Relaxed structures: I4/mmm In(001) on P42/mnm MgF2(100)

4 cells of In(001) on 3 of MgF2(100), with [110] along [010]; the film is strained by −1.9% and −2.9% in the plane and +5.4% along its normal. The learned potential PET-MAD placed the film on the substrate, for up to three pairs of terminations. DFT then relaxed up to 6 Å on each side of the interface, with the rest of the substrate held and the rest of the film rigid, and the same atoms of each slab alone.

The strained slab of I4/mmm In(001) alone (In20), relaxed in r2SCAN+rVV10:
20
Lattice="0 4.5863 0 -9.08 0 0 0 0 23.04" pbc="T T F"
In -7.178 1.496 6.637
In -2.638 1.496 6.637
In -4.908 3.789 6.637
In -0.368 3.789 6.637
In -4.908 1.494 9.081
In -0.368 1.494 9.081
In -7.178 3.788 9.081
In -2.638 3.788 9.081
In -7.176 1.496 11.518
In -2.636 1.496 11.518
In -4.906 3.789 11.518
In -0.366 3.789 11.518
In -4.907 1.49 13.959
In -0.367 1.49 13.959
In -7.177 3.783 13.959
In -2.637 3.783 13.959
In -7.177 1.494 16.403
In -2.637 1.494 16.403
In -4.907 3.787 16.403
In -0.367 3.787 16.403
